Relaxed structures from a DFT study of the Σ5 (210)[001] symmetric tilt grain boundary in fcc Rh

They can include metastable forms and reference structures, such as a clean host or a free molecule. Learned potentials proposed many of the starting structures, and made any amorphous part.

One form of the boundary (Rh30), relaxed in r2SCAN:
{"group": "Cmc2_1", "cell": {"a": 3.801, "b": 8.498, "c": 26.248}, "sites": [["Rh", "4a", 0, 0.0489, 0.3824], ["Rh", "4a", 0, 0.0495, 0.6995], ["Rh", "4a", 0, 0.0561, 0.1064], ["Rh", "4a", 0, 0.0575, 0.7897], ["Rh", "4a", 0, 0.147, 0.4796], ["Rh", "4a", 0, 0.1544, 0.0093], ["Rh", "4a", 0, 0.2458, 0.5762], ["Rh", "4a", 0, 0.2475, 0.2447], ["Rh", "4a", 0, 0.253, 0.9128], ["Rh", "4a", 0, 0.3464, 0.3487], ["Rh", "4a", 0, 0.3474, 0.6748], ["Rh", "4a", 0, 0.353, 0.1403], ["Rh", "4a", 0, 0.3537, 0.8141], ["Rh", "4a", 0, 0.4477, 0.446], ["Rh", "4a", 0, 0.4547, 0.0431]]}

One form of the boundary (Rh58), relaxed in r2SCAN:
{"group": "P2_1", "cell": {"a": 4.655, "b": 25.313, "c": 7.11, "beta": 102.6}, "sites": [["Rh", "2a", 0.0139, 0.6256, 0.6895], ["Rh", "2a", 0.0354, 0.1602, 0.9567], ["Rh", "2a", 0.0476, 0.2904, 0.7127], ["Rh", "2a", 0.051, 0.8218, 0.9576], ["Rh", "2a", 0.0679, 0.5916, 0.3387], ["Rh", "2a", 0.076, 0.8532, 0.6072], ["Rh", "2a", 0.0842, 0.1916, 0.6102], ["Rh", "2a", 0.1151, 0.5584, 0.9892], ["Rh", "2a", 0.1338, 0.8918, 0.2588], ["Rh", "2a", 0.1392, 0.2283, 0.2524], ["Rh", "2a", 0.1647, 0.5251, 0.6404], ["Rh", "2a", 0.1821, 0.9233, 0.9023], ["Rh", "2a", 0.2151, 0.4912, 0.2896], ["Rh", "2a", 0.2355, 0.9567, 0.5611], ["Rh", "2a", 0.2609, 0.4587, 0.9428], ["Rh", "2a", 0.2874, 0.9911, 0.2097], ["Rh", "2a", 0.3003, 0.7536, 0.5977], ["Rh", "2a", 0.3108, 0.4248, 0.5847], ["Rh", "2a", 0.3336, 0.0246, 0.8588], ["Rh", "2a", 0.3676, 0.3865, 0.2422], ["Rh", "2a", 0.383, 0.0575, 0.51], ["Rh", "2a", 0.3918, 0.7302, 0.2363], ["Rh", "2a", 0.4039, 0.6879, 0.8927], ["Rh", "2a", 0.4176, 0.3638, 0.8834], ["Rh", "2a", 0.4322, 0.0912, 0.1597], ["Rh", "2a", 0.4524, 0.2812, 0.0599], ["Rh", "2a", 0.4692, 0.3246, 0.556], ["Rh", "2a", 0.4709, 0.658, 0.5375], ["Rh", "2a", 0.4811, 0.1255, 0.8081]]}

One form of the boundary (Rh28), relaxed in r2SCAN:
{"group": "Cmc2_1", "cell": {"a": 3.801, "b": 8.498, "c": 24.547}, "sites": [["Rh", "4a", 0, 0.0073, 0.3071], ["Rh", "4a", 0, 0.0079, 0.658], ["Rh", "4a", 0, 0.0924, 0.0522], ["Rh", "4a", 0, 0.1094, 0.4127], ["Rh", "4a", 0, 0.1905, 0.9484], ["Rh", "4a", 0, 0.2074, 0.5166], ["Rh", "4a", 0, 0.2865, 0.1841], ["Rh", "4a", 0, 0.2923, 0.8441], ["Rh", "4a", 0, 0.306, 0.2805], ["Rh", "4a", 0, 0.3081, 0.6208], ["Rh", "4a", 0, 0.394, 0.0856], ["Rh", "4a", 0, 0.4023, 0.7319], ["Rh", "4a", 0, 0.4108, 0.3798], ["Rh", "4a", 0, 0.4912, 0.9828]]}

The boundary's supercell (Rh150), relaxed in r2SCAN:
150
Lattice="9.5015 -4.2492 0 0 8.4984 0 0 0 26.248" pbc="T T T"
Rh 2.85 -0.849 0.247
Rh 6.651 -0.849 0.247
Rh 0.95 3.4 0.247
Rh 4.751 3.4 0.247
Rh 8.551 3.4 0.247
Rh 8.551 -2.545 1.131
Rh 2.85 1.704 1.131
Rh 6.651 1.704 1.131
Rh 0.95 5.954 1.131
Rh 4.751 5.954 1.131
Rh 0.95 0.001 2.001
Rh 4.751 0.001 2.001
Rh 8.551 0.001 2.001
Rh 2.85 4.25 2.001
Rh 6.651 4.25 2.001
Rh 6.651 -1.678 2.797
Rh 0.95 2.571 2.797
Rh 4.751 2.571 2.797
Rh 8.551 2.571 2.797
Rh 2.85 6.82 2.797
Rh 8.551 -3.402 3.682
Rh 2.85 0.847 3.682
Rh 6.651 0.847 3.682
Rh 0.95 5.096 3.682
Rh 4.751 5.096 3.682
Rh 4.751 -0.851 4.591
Rh 8.551 -0.851 4.591
Rh 2.85 3.399 4.591
Rh 6.651 3.399 4.591
Rh 0.95 7.648 4.591
Rh 6.651 -2.576 5.232
Rh 0.95 1.673 5.232
Rh 4.751 1.673 5.232
Rh 8.551 1.673 5.232
Rh 2.85 5.923 5.232
Rh 2.85 -0.005 6.417
Rh 6.651 -0.005 6.417
Rh 0.95 4.244 6.417
Rh 4.751 4.244 6.417
Rh 8.551 4.244 6.417
Rh 6.651 -2.561 7.603
Rh 0.95 1.688 7.603
Rh 4.751 1.688 7.603
Rh 8.551 1.688 7.603
Rh 2.85 5.937 7.603
Rh 4.751 -0.839 8.245
Rh 8.551 -0.839 8.245
Rh 2.85 3.41 8.245
Rh 6.651 3.41 8.245
Rh 0.95 7.659 8.245
Rh 8.551 -3.39 9.154
Rh 2.85 0.859 9.154
Rh 6.651 0.859 9.154
Rh 0.95 5.108 9.154
Rh 4.751 5.108 9.154
Rh 6.651 -1.665 10.039
Rh 0.95 2.585 10.039
Rh 4.751 2.585 10.039
Rh 8.551 2.585 10.039
Rh 2.85 6.834 10.039
Rh 0.95 0.014 10.835
Rh 4.751 0.014 10.835
Rh 8.551 0.014 10.835
Rh 2.85 4.263 10.835
Rh 6.651 4.263 10.835
Rh 8.551 -2.532 11.704
Rh 2.85 1.718 11.704
Rh 6.651 1.718 11.704
Rh 0.95 5.967 11.704
Rh 4.751 5.967 11.704
Rh 2.85 -0.835 12.59
Rh 6.651 -0.835 12.59
Rh 0.95 3.414 12.59
Rh 4.751 3.414 12.59
Rh 8.551 3.414 12.59
Rh 0.95 0.849 13.371
Rh 4.751 0.849 13.371
Rh 8.551 0.849 13.371
Rh 2.85 5.099 13.371
Rh 6.651 5.099 13.371
Rh 4.751 -1.704 14.255
Rh 8.551 -1.704 14.255
Rh 2.85 2.545 14.255
Rh 6.651 2.545 14.255
Rh 0.95 6.794 14.255
Rh 2.85 -0.001 15.125
Rh 6.651 -0.001 15.125
Rh 0.95 4.248 15.125
Rh 4.751 4.248 15.125
Rh 8.551 4.248 15.125
Rh 6.651 -2.571 15.921
Rh 0.95 1.678 15.921
Rh 4.751 1.678 15.921
Rh 8.551 1.678 15.921
Rh 2.85 5.927 15.921
Rh 4.751 -0.847 16.806
Rh 8.551 -0.847 16.806
Rh 2.85 3.402 16.806
Rh 6.651 3.402 16.806
Rh 0.95 7.651 16.806
Rh 8.551 -3.399 17.715
Rh 2.85 0.851 17.715
Rh 6.651 0.851 17.715
Rh 0.95 5.1 17.715
Rh 4.751 5.1 17.715
Rh 6.651 -1.673 18.356
Rh 0.95 2.576 18.356
Rh 4.751 2.576 18.356
Rh 8.551 2.576 18.356
Rh 2.85 6.825 18.356
Rh 0.95 0.005 19.541
Rh 4.751 0.005 19.541
Rh 8.551 0.005 19.541
Rh 2.85 4.255 19.541
Rh 6.651 4.255 19.541
Rh 6.651 -1.688 20.727
Rh 0.95 2.561 20.727
Rh 4.751 2.561 20.727
Rh 8.551 2.561 20.727
Rh 2.85 6.811 20.727
Rh 8.551 -3.41 21.369
Rh 2.85 0.839 21.369
Rh 6.651 0.839 21.369
Rh 0.95 5.089 21.369
Rh 4.751 5.089 21.369
Rh 4.751 -0.859 22.278
Rh 8.551 -0.859 22.278
Rh 2.85 3.39 22.278
Rh 6.651 3.39 22.278
Rh 0.95 7.639 22.278
Rh 6.651 -2.585 23.163
Rh 0.95 1.665 23.163
Rh 4.751 1.665 23.163
Rh 8.551 1.665 23.163
Rh 2.85 5.914 23.163
Rh 2.85 -0.014 23.959
Rh 6.651 -0.014 23.959
Rh 0.95 4.235 23.959
Rh 4.751 4.235 23.959
Rh 8.551 4.235 23.959
Rh 4.751 -1.718 24.828
Rh 8.551 -1.718 24.828
Rh 2.85 2.532 24.828
Rh 6.651 2.532 24.828
Rh 0.95 6.781 24.828
Rh 0.95 0.835 25.714
Rh 4.751 0.835 25.714
Rh 8.551 0.835 25.714
Rh 2.85 5.085 25.714
Rh 6.651 5.085 25.714

The boundary's supercell (Rh150), relaxed in r2SCAN:
150
Lattice="9.5015 -4.2492 0 0 8.4984 0 0 0 26.248" pbc="T T T"
Rh 2.852 -0.792 0.243
Rh 6.652 -0.792 0.243
Rh 0.951 3.457 0.243
Rh 4.751 3.457 0.244
Rh 8.552 3.457 0.243
Rh 8.552 -2.49 1.131
Rh 2.852 1.76 1.132
Rh 6.652 1.759 1.131
Rh 0.951 6.009 1.131
Rh 4.752 6.009 1.132
Rh 0.951 0.057 2
Rh 4.752 0.057 2
Rh 8.552 0.057 2
Rh 2.852 4.306 2
Rh 6.652 4.307 2.001
Rh 6.653 -1.621 2.794
Rh 0.951 2.627 2.794
Rh 4.752 2.627 2.794
Rh 8.553 2.628 2.794
Rh 2.851 6.877 2.793
Rh 8.553 -3.351 3.682
Rh 2.851 0.899 3.681
Rh 6.652 0.899 3.683
Rh 0.951 5.148 3.682
Rh 4.752 5.148 3.683
Rh 4.752 -0.802 4.588
Rh 8.552 -0.802 4.589
Rh 2.851 3.448 4.589
Rh 6.651 3.447 4.59
Rh 0.951 7.697 4.589
Rh 6.653 -2.515 5.235
Rh 0.952 1.735 5.236
Rh 4.751 1.735 5.235
Rh 8.553 1.735 5.236
Rh 2.852 5.985 5.235
Rh 2.851 -0.003 6.425
Rh 6.651 -0.003 6.425
Rh 0.95 4.245 6.425
Rh 4.751 4.245 6.426
Rh 8.551 4.247 6.425
Rh 6.65 -2.618 7.605
Rh 0.95 1.63 7.606
Rh 4.75 1.631 7.605
Rh 8.55 1.63 7.605
Rh 2.85 5.879 7.605
Rh 4.75 -0.884 8.243
Rh 8.551 -0.885 8.241
Rh 2.849 3.364 8.242
Rh 6.651 3.365 8.242
Rh 0.95 7.613 8.242
Rh 8.551 -3.439 9.153
Rh 2.85 0.81 9.153
Rh 6.65 0.81 9.154
Rh 0.949 5.059 9.153
Rh 4.75 5.059 9.153
Rh 6.65 -1.719 10.035
Rh 0.949 2.53 10.036
Rh 4.75 2.531 10.035
Rh 8.55 2.53 10.035
Rh 2.85 6.78 10.035
Rh 0.949 -0.041 10.834
Rh 4.75 -0.041 10.833
Rh 8.55 -0.041 10.833
Rh 2.85 4.208 10.834
Rh 6.65 4.208 10.833
Rh 8.55 -2.586 11.704
Rh 2.849 1.664 11.704
Rh 6.65 1.664 11.704
Rh 0.949 5.913 11.704
Rh 4.749 5.913 11.704
Rh 2.85 -0.893 12.586
Rh 6.65 -0.892 12.586
Rh 0.949 3.357 12.586
Rh 4.75 3.357 12.587
Rh 8.55 3.356 12.586
Rh 0.949 0.792 13.367
Rh 4.75 0.792 13.368
Rh 8.55 0.792 13.367
Rh 2.849 5.041 13.367
Rh 6.65 5.041 13.367
Rh 4.75 -1.759 14.256
Rh 8.55 -1.76 14.255
Rh 2.849 2.49 14.255
Rh 6.65 2.49 14.256
Rh 0.949 6.739 14.255
Rh 2.849 -0.058 15.125
Rh 6.65 -0.057 15.124
Rh 0.949 4.192 15.124
Rh 4.749 4.192 15.124
Rh 8.551 4.192 15.124
Rh 6.65 -2.627 15.917
Rh 0.949 1.621 15.918
Rh 4.749 1.622 15.918
Rh 8.551 1.622 15.918
Rh 2.849 5.871 15.918
Rh 4.749 -0.899 16.807
Rh 8.55 -0.899 16.806
Rh 2.85 3.35 16.807
Rh 6.65 3.351 16.805
Rh 0.949 7.6 16.806
Rh 8.551 -3.448 17.713
Rh 2.85 0.803 17.714
Rh 6.65 0.801 17.713
Rh 0.949 5.051 17.713
Rh 4.75 5.051 17.712
Rh 6.65 -1.735 18.359
Rh 0.949 2.514 18.36
Rh 4.751 2.515 18.359
Rh 8.55 2.514 18.36
Rh 2.849 6.764 18.359
Rh 0.95 0.002 19.549
Rh 8.552 0.004 19.549
Rh 2.851 4.252 19.549
Rh 6.65 4.252 19.549
Rh 4.751 0.004 19.55
Rh 6.652 -1.63 20.729
Rh 0.951 2.619 20.729
Rh 4.752 2.618 20.729
Rh 8.552 2.62 20.73
Rh 2.851 6.868 20.729
Rh 8.552 -3.363 21.366
Rh 2.85 0.884 21.366
Rh 6.652 0.885 21.366
Rh 0.95 5.134 21.365
Rh 4.752 5.134 21.367
Rh 4.751 -0.81 22.277
Rh 8.552 -0.809 22.277
Rh 2.852 3.439 22.278
Rh 6.652 3.439 22.277
Rh 0.951 7.688 22.277
Rh 6.652 -2.531 23.159
Rh 0.951 1.719 23.159
Rh 4.752 1.719 23.159
Rh 8.553 1.719 23.16
Rh 2.852 5.968 23.159
Rh 2.851 0.041 23.957
Rh 6.652 0.041 23.958
Rh 0.951 4.29 23.957
Rh 4.752 4.29 23.957
Rh 8.553 4.29 23.958
Rh 4.752 -1.663 24.828
Rh 8.552 -1.664 24.828
Rh 2.852 2.586 24.828
Rh 6.652 2.585 24.828
Rh 0.952 6.835 24.828
Rh 0.951 0.893 25.71
Rh 4.752 0.893 25.711
Rh 8.553 0.893 25.71
Rh 2.851 5.142 25.71
Rh 6.652 5.142 25.71

The cleaved cell (Rh30, net moment 1.9 μB), relaxed in r2SCAN:
30
Lattice="3.8006 0 0 -1.9003 4.2492 0 0 0 39.248" pbc="T T F"
Rh 0.947 4.167 7.253
Rh 0.947 1.607 8.017
Rh -0.954 3.292 8.771
Rh 2.847 0.779 9.679
Rh 0.947 2.493 10.533
Rh -0.954 4.176 11.351
Rh 2.847 1.62 12.215
Rh 0.947 3.313 13.072
Rh 0.947 0.754 13.879
Rh -0.954 2.463 14.773
Rh 0.947 4.161 15.626
Rh 0.947 1.597 16.422
Rh -0.954 3.335 17.319
Rh 2.847 0.792 18.224
Rh 0.947 2.491 18.875
Rh 0.947 0.028 20.066
Rh 0.947 2.688 21.239
Rh 2.847 0.943 21.872
Rh -0.954 3.49 22.793
Rh 0.947 1.777 23.664
Rh 2.847 0.09 24.464
Rh -0.954 2.63 25.349
Rh 0.947 0.938 26.205
Rh 0.947 3.501 27.022
Rh 2.847 1.807 27.893
Rh 0.947 0.118 28.728
Rh 0.947 2.659 29.561
Rh 2.847 0.922 30.478
Rh -0.954 3.487 31.234
Rh 0.947 1.793 31.995
